Relaxed structures from a DFT study of interstitial H near the interface of monoclinic HfO2(001) on amorphous SiO2

They can include metastable forms and reference structures, such as a clean host or a free molecule. Learned potentials proposed many of the starting structures, and made any amorphous part.

A periodic cell (HHf100O356Si78, charge +1), relaxed in HSE06:
535
Lattice="11.5873 11.5557 0 -11.3424 11.5557 0 0 0 26.6217" pbc="T T T"
O 0.645 15.631 0.041
O -0.967 1.8 0.087
O 0.514 4.064 0.054
O 2.888 8.642 0.085
O -3.514 8.839 0.109
O 8.019 8.812 0.117
O -8.003 11.322 0.099
O 3.488 11.32 0.103
O -0.822 13.373 0.095
O 3.021 20.196 0.111
O 1.195 6.73 0.216
O 1.254 18.284 0.162
O -5.198 15.707 0.316
O 6.279 15.713 0.314
O -1.826 5.296 0.531
O 0.601 9.302 0.512
O 2.911 13.849 0.513
O -8.555 13.854 0.521
O -1.72 16.858 0.49
O 0.696 20.834 0.48
O -3.875 11.817 0.613
O 7.589 11.817 0.616
O 5.478 7.038 0.73
Hf -5.761 11.408 0.673
Hf 5.69 11.408 0.708
O -5.968 7.007 0.755
Hf 3.567 6.785 0.929
Hf -1.452 9.012 0.974
Hf 3.725 18.341 0.967
Hf -1.338 20.657 1.067
Hf 0.784 2.232 1.22
Hf 0.918 13.774 1.225
Hf -3.71 4.506 1.252
Hf -3.609 16.031 1.266
Hf -2.206 12.34 1.403
Hf 9.23 12.386 1.419
Hf -6.63 14.743 1.398
Hf 4.856 14.748 1.395
Hf 0.134 5.587 1.589
Hf -9.045 10.109 1.569
Hf 2.415 10.09 1.554
Hf 0.268 17.139 1.569
Hf -4.623 8.009 1.69
Hf 6.83 7.989 1.689
O 3.625 4.914 1.761
O -10.147 11.868 1.78
O 1.333 11.866 1.785
O -3.023 14.239 1.807
O 8.438 14.257 1.818
O 3.75 16.465 1.761
O -5.611 9.738 1.889
O 5.889 9.738 1.907
O -0.779 18.897 1.903
O -0.828 7.352 2.01
O -1.326 10.69 2.398
O 10.128 10.692 2.384
O -5.872 13.002 2.364
O 5.603 13.003 2.364
O 0.913 3.771 2.542
O -3.716 6.174 2.472
O 1.039 15.331 2.531
O -3.592 17.726 2.459
O -8.172 8.354 2.573
O 3.296 8.352 2.562
O -0.641 1.742 2.737
O -2.838 8.67 2.722
O 8.623 8.683 2.745
O -0.512 13.298 2.734
O 1.67 6.265 2.835
O -7.615 10.959 2.795
O 3.874 10.959 2.78
O -5.032 15.571 2.832
O 6.429 15.577 2.831
O 1.79 17.833 2.8
O -1.133 5.116 3.232
O -7.796 14.412 3.228
O 3.674 14.412 3.229
O -1.007 16.68 3.204
O 1.26 9.735 3.271
O -3.191 12.112 3.278
O 8.274 12.121 3.291
O 1.359 21.291 3.253
O -5.576 7.584 3.489
O 5.89 7.577 3.484
Hf 2.622 4.623 3.703
Hf -1.962 6.969 3.718
Hf -11.111 11.57 3.669
Hf 0.345 11.554 3.658
Hf -4.187 13.84 3.693
Hf 7.268 13.858 3.707
Hf 2.745 16.176 3.693
Hf -1.854 18.518 3.706
Hf 4.838 9.347 3.754
Hf -6.618 9.353 3.757
Hf -7.362 12.614 4.038
Hf 4.095 12.609 4.038
Hf 1.773 7.928 4.136
Hf -2.789 10.303 4.105
Hf 8.65 10.31 4.132
Hf 1.901 19.488 4.131
Hf -0.601 3.358 4.164
Hf -5.145 5.694 4.184
Hf -0.478 14.909 4.153
Hf -5.026 17.242 4.188
O -9.398 12.345 4.413
O 2.066 12.344 4.411
O -2.604 3.039 4.512
O 4.326 5.386 4.487
O -4.801 10.031 4.46
O 6.653 10.024 4.478
O -2.48 14.599 4.501
O 4.444 16.951 4.476
O -0.12 19.136 4.52
O -0.232 7.558 4.572
O -0.912 10.559 5.047
O 10.543 10.569 5.038
O -5.472 12.878 5.035
O 5.988 12.875 5.039
O 1.311 3.642 5.102
O -3.244 5.935 5.122
O 1.435 15.199 5.093
O -3.116 17.495 5.107
O -7.815 8.258 5.161
O 3.649 8.252 5.159
O -0.3 1.472 5.338
O -0.182 13.03 5.333
O 2.076 6.079 5.42
O -2.504 8.388 5.373
O -7.076 10.728 5.351
O 4.379 10.725 5.351
O -4.727 15.34 5.389
O 6.733 15.336 5.387
O 2.189 17.641 5.399
O -2.383 19.944 5.376
O 1.368 8.97 5.92
O -3.178 11.306 5.921
O 8.278 11.302 5.938
O -7.74 13.607 5.899
O 3.722 13.602 5.902
O -0.84 15.946 5.942
O 1.488 20.532 5.904
O -0.962 4.386 5.958
O -5.506 6.596 6.05
O 5.963 6.595 6.049
Hf 1.601 1.745 6.294
Hf -0.607 8.621 6.349
Hf -5.174 10.963 6.302
Hf 6.274 10.963 6.313
Hf 1.721 13.294 6.288
Hf -2.853 15.612 6.35
Hf -0.485 20.18 6.336
Hf -2.978 4.06 6.355
Hf 3.933 6.358 6.386
Hf 4.054 17.917 6.377
Hf -8.354 9.659 6.749
Hf -1.432 11.979 6.716
Hf 10.032 11.981 6.721
Hf -6.018 14.313 6.725
Hf 5.442 14.311 6.725
Hf 0.778 5.069 6.797
Hf -3.76 7.351 6.797
Hf 3.106 9.656 6.751
Hf 0.899 16.623 6.786
Hf -3.638 18.909 6.798
O -9.324 11.448 7.039
O 2.139 11.447 7.041
O 4.375 4.537 7.148
O -4.744 9.126 7.102
O 6.718 9.126 7.109
O -2.367 13.796 7.131
O 9.097 13.794 7.136
O 4.49 16.092 7.138
O -0.143 6.859 7.241
O -0.028 18.414 7.217
O -0.584 10.279 7.644
O -0.462 21.832 7.635
O 1.653 3.354 7.713
O -5.132 12.606 7.658
O 6.33 12.607 7.663
O 1.775 14.911 7.707
O -2.891 5.655 7.771
O -7.463 7.959 7.765
O 4.003 7.959 7.768
O -2.77 17.211 7.763
O 0.106 1.288 7.948
O -6.677 10.518 7.931
O 4.787 10.519 7.935
O 0.229 12.845 7.947
O 2.454 5.914 8.044
O -2.107 8.192 8.033
O -4.317 15.178 7.995
O 7.146 15.18 7.994
O 2.571 17.473 8.03
O -1.984 19.747 8.032
O 2.011 9.302 8.51
O -2.514 11.638 8.514
O 8.956 11.639 8.521
O -7.061 13.987 8.535
O 4.403 13.99 8.538
O 2.13 20.856 8.499
O -0.307 4.708 8.619
O -0.185 16.264 8.607
O -4.795 7.036 8.678
O 6.67 7.035 8.68
Hf -5.794 8.807 8.943
Hf 5.668 8.805 8.948
Hf -10.375 11.112 8.877
Hf 1.09 11.114 8.879
Hf -3.429 13.427 8.906
Hf 8.035 13.428 8.909
Hf 3.327 4.207 8.982
Hf 3.446 15.765 8.974
Hf -1.231 6.512 9.075
Hf -1.11 18.067 9.066
Hf -6.639 12.153 9.289
Hf 4.823 12.155 9.293
Hf 0.159 2.895 9.38
Hf -4.364 5.207 9.442
Hf -2.085 9.832 9.362
Hf 9.377 9.829 9.363
Hf 0.282 14.451 9.375
Hf -4.243 16.761 9.442
Hf 2.491 7.554 9.463
Hf 2.615 19.11 9.455
O -4.072 9.539 9.727
O 7.391 9.538 9.731
O -8.636 11.812 9.663
O 2.829 11.817 9.665
O -1.827 2.438 9.871
O 0.531 7.098 9.928
O -1.703 13.994 9.867
O -6.246 16.444 9.868
O 5.217 16.449 9.859
O 0.651 18.657 9.915
O -0.207 10.137 10.202
O -0.086 21.691 10.198
O 2.021 3.182 10.304
O -4.755 12.402 10.254
O 6.71 12.401 10.256
O 2.144 14.739 10.302
O -2.5 5.376 10.396
O -7.036 7.739 10.387
O 4.429 7.737 10.393
O -2.377 16.931 10.389
O 0.466 0.991 10.546
O -6.325 10.23 10.512
O 5.138 10.23 10.516
O 0.588 12.55 10.548
O -4.002 14.846 10.533
O 7.46 14.847 10.533
O 2.838 5.601 10.642
O 2.956 17.161 10.631
O -1.768 7.915 10.728
O -1.647 19.469 10.726
O 2.112 8.829 11.111
O 8.97 10.948 11.139
O -2.494 10.953 11.135
O -7.025 13.18 11.064
O 4.439 13.179 11.068
O 2.235 20.386 11.101
O -0.09 15.427 11.248
O -0.212 3.867 11.255
O -4.75 6.117 11.51
Hf -9.022 12.765 11.527
Hf 2.442 12.767 11.53
O -4.625 17.67 11.515
Hf -2.248 3.623 11.59
Hf 4.71 5.92 11.637
Hf -4.402 10.459 11.605
Hf 7.062 10.459 11.608
Hf -2.125 15.178 11.588
Hf 4.832 17.478 11.627
Hf 0.115 8.246 11.717
Hf 0.238 19.802 11.709
Hf -0.709 11.533 11.834
Hf 10.756 11.532 11.833
Hf -5.214 13.755 11.798
Hf 6.251 13.756 11.799
Hf -7.609 9.464 11.898
Hf 3.855 9.464 11.904
Hf 1.552 4.592 12.038
Hf 1.676 16.149 12.031
O -8.445 11.137 12.338
O 3.019 11.138 12.339
Hf -3.056 7.029 12.388
O -3.943 8.757 12.37
O 7.519 8.756 12.374
Hf -2.933 18.586 12.388
O -6.335 15.412 12.499
O 5.131 15.416 12.489
O 1.462 6.866 12.578
O 1.585 18.425 12.571
O -0.452 9.834 12.707
O -0.326 21.389 12.705
O 2.539 2.888 12.842
O -1.709 13.206 12.796
O 9.756 13.203 12.797
O 2.663 14.448 12.844
O -4.138 12.227 12.878
O 7.326 12.227 12.88
O -7.459 7.701 12.992
O 4.005 7.699 12.998
O -3.729 14.626 13.042
O 7.736 14.625 13.042
O -2.121 4.944 13.083
O -6.01 10.507 13.085
O 5.452 10.511 13.089
O -1.996 16.5 13.081
O -0.984 7.067 13.177
O -10.653 12.204 13.152
O 0.811 12.207 13.154
O -0.86 18.623 13.172
O 3.284 5.383 13.28
O 3.406 16.941 13.269
Si -7.351 14.657 13.545
Si 4.117 14.668 13.544
Si 2.715 6.877 13.595
O -6.564 13.153 13.593
O 4.901 13.161 13.598
Si -3.096 13.26 13.648
Si 8.369 13.259 13.648
O 0.59 16.331 13.647
Si 2.839 18.434 13.588
O 0.465 4.774 13.653
Si -0.885 5.577 13.938
Si -0.76 17.134 13.933
Si -6.311 11.608 14.234
Si 5.15 11.614 14.237
O 1.599 9.823 14.269
O 1.724 21.376 14.267
O -3.404 6.924 14.36
O -3.271 18.479 14.364
Si -10.642 11.278 14.467
Si 0.819 11.281 14.47
O 2.303 7.408 15.067
O -0.687 11.015 15.059
O 10.784 11.011 15.061
O -7.546 11.057 15.073
O 3.913 11.069 15.075
O -7.474 15.043 15.063
O 4.014 15.074 15.057
O 2.429 18.961 15.063
O -3.15 13.236 15.27
O 8.317 13.237 15.27
O -5.21 11.809 15.384
O 6.255 11.81 15.385
O -1.07 5.372 15.534
Si 1.613 8.801 15.539
O -0.938 16.93 15.531
Si 1.74 20.353 15.536
O -2.5 9.094 15.552
O 8.97 9.095 15.559
O -9.835 11.959 15.717
O 1.622 11.961 15.723
Si -3.249 7.656 15.769
Si -3.117 19.209 15.773
O 0.069 8.647 15.963
Si -1.118 9.765 16.01
O 0.196 20.195 15.959
Si -0.987 21.317 16.011
Si -4.46 12.945 16.235
Si 7.007 12.946 16.234
Si -8.568 11.126 16.301
Si 2.891 11.13 16.306
O -4.705 7.867 16.412
O 6.769 7.863 16.414
O -5.349 14.3 16.43
O 6.118 14.299 16.437
Si -6.746 15.136 16.487
Si 4.724 15.14 16.492
O -9.008 9.598 16.678
O 2.456 9.6 16.679
O 4.755 5.162 16.751
O 4.89 16.715 16.786
O -2.457 6.873 16.977
O -2.32 18.429 16.98
Si -1.228 5.836 17.071
Si -1.093 17.388 17.069
O -1.249 10.312 17.507
O 10.235 10.305 17.51
O -7.804 14.529 17.534
O 3.65 14.525 17.516
O 0.13 6.558 17.567
O 4.565 7.711 17.636
O -7.938 11.883 17.566
O 3.521 11.881 17.574
O 0.269 18.105 17.569
O -6.895 7.71 17.661
O -4.154 12.339 17.7
O 7.322 12.335 17.695
Si -5.387 8.319 17.785
Si 6.071 8.32 17.776
Si 4.182 6.154 17.9
O -5.155 9.905 17.879
O 6.304 9.905 17.877
Si 4.319 17.707 17.935
O 2.603 6.004 18.096
O 2.74 17.552 18.133
O -1.462 4.67 18.215
O -1.328 16.218 18.209
Si -8.274 13.248 18.377
Si 3.191 13.252 18.377
O 1.493 1.711 18.694
Si -4.442 11.088 18.718
Si 7.023 11.087 18.713
O 1.618 13.277 18.705
Si 1.188 6.364 18.761
Si 1.315 17.914 18.773
Si -1.411 10.586 19.073
Si 10.054 10.583 19.072
O 4.952 5.657 19.23
O -4.81 7.695 19.18
O 6.636 7.692 19.174
O 5.092 17.224 19.266
O -3.006 10.702 19.377
O 8.459 10.691 19.369
O -0.605 11.931 19.437
O 10.857 11.926 19.444
O 1.316 7.711 19.622
O 1.432 19.265 19.635
Si -0.761 4.376 19.678
O 0.651 5.17 19.708
O -7.391 13.272 19.711
O 4.091 13.289 19.7
Si -0.639 15.925 19.678
O 0.767 16.729 19.724
Si 0.374 1.469 19.841
O -0.725 9.389 19.928
O -5.527 11.388 19.877
O 5.949 11.399 19.874
Si 0.501 13.021 19.851
O -0.609 20.944 19.94
O -0.459 2.83 19.988
Si 6.114 6.427 20.028
O -0.334 14.384 20.004
Si -5.323 6.439 20.053
O -4.087 5.456 20.322
O -3.994 16.997 20.298
Si 0.72 8.912 20.492
O -9.657 10.113 20.475
O 1.815 10.115 20.453
Si 0.835 20.467 20.497
Si -6.54 12.331 20.696
Si 4.933 12.345 20.69
O -1.672 4.862 20.925
O -1.569 16.422 20.91
O 1.298 12.546 21.202
O -10.172 12.556 21.197
Si -3.138 5.012 21.549
O -5.992 6.835 21.486
O 5.427 6.818 21.453
O -5.531 13.26 21.533
O 5.94 13.273 21.533
Si -3.04 16.562 21.52
Si -9.287 11.242 21.586
Si 2.191 11.228 21.582
O -7.682 11.535 21.57
O 3.794 11.54 21.552
O 0.552 8.464 22.045
O -6.133 15.746 21.979
O 5.343 15.761 21.993
O -3.61 15.149 22.132
O 7.867 15.149 22.141
O 0.66 20.024 22.058
Si -5.108 14.554 22.369
Si 6.365 14.564 22.375
Si 4.99 5.698 22.532
Si 5.165 17.268 22.566
O -3.165 6.184 22.691
O -3.079 17.749 22.656
O -9.805 10.626 23.03
O 1.711 10.595 23.019
O 3.502 5.806 23.084
O 3.679 17.405 23.121
Si 0.749 9.315 23.403
Si 0.883 20.87 23.408
O -5.396 17.425 23.827
O -5.458 5.838 23.857
O -5.275 14.044 23.907
O 6.188 14.049 23.911
Si -3.987 18.148 23.949
Si -4.063 6.604 23.988
O -0.689 9.781 23.951
O -0.594 21.215 24.029
O -4.339 8.165 24.254
O 7.167 8.152 24.279
O -1.186 12.228 24.327
O 10.349 12.181 24.29
O -0.238 2.96 24.414
O 1.701 4.649 24.375
O -0.019 14.473 24.401
O 1.846 16.257 24.359
O -3.179 10.408 24.495
O 8.291 10.402 24.498
Si 3.206 5.164 24.55
O 1.342 8.395 24.593
O -7.802 12.983 24.59
O 3.667 12.991 24.595
Si 3.358 16.745 24.57
O 1.485 19.948 24.593
O -0.653 16.949 24.688
O -0.761 5.48 24.761
Si -1.649 10.744 24.797
Si 9.817 10.746 24.802
Si -6.53 13.99 24.9
Si 4.939 13.996 24.909
O -7.204 15.443 24.925
O 4.264 15.453 24.951
Si 0.489 15.86 25.046
H -1.012 19.654 24.96
Si 0.32 4.335 25.066
Si -0.344 1.584 25.199
Si -0.21 13.116 25.208
O -3.234 17.495 25.24
O -3.315 6.026 25.309
Si -4.181 9.408 25.294
Si 7.302 9.398 25.321
O 3.45 6.215 25.693
O -5.512 10.191 25.717
O -10.19 12.626 25.682
O 1.279 12.576 25.691
Si -1.704 17.61 25.687
O 3.564 17.788 25.729
Si -1.777 6.204 25.779
O 5.975 10.16 25.762
O -1.229 19.203 25.797
O -1.309 7.706 26.015
Si 2.913 12.639 25.988
Si -8.556 12.652 25.988
Si 1.389 8.208 26.19
Si 1.549 19.76 26.196
O 9.982 10.742 26.408
O -1.482 10.751 26.415
O -6.134 13.385 26.372
O 5.342 13.386 26.377
